Relaxed crystal structures

RbCoF4 (C2/c), relaxed in r2SCAN+U:
{"group": "I2/a", "cell": {"a": 12.418, "b": 5.358, "c": 5.347, "beta": 90.87}, "sites": [["Co", "4a", 0, 0, 0], ["Rb", "4e", 0.25, 0.5213, 0], ["F", "8f", 0.1446, 0.0599, -0.0115], ["F", "8f", -0.0266, 0.3064, 0.193]]}

CoF3 (C2221), relaxed in r2SCAN+U:
{"group": "C222_1", "cell": {"a": 4.877, "b": 8.073, "c": 4.561}, "sites": [["Co", "4b", 0, 0.3287, 0.25], ["F", "4a", 0.3585, 0, 0], ["F", "8c", -0.174, 0.1776, -0.0019]]}
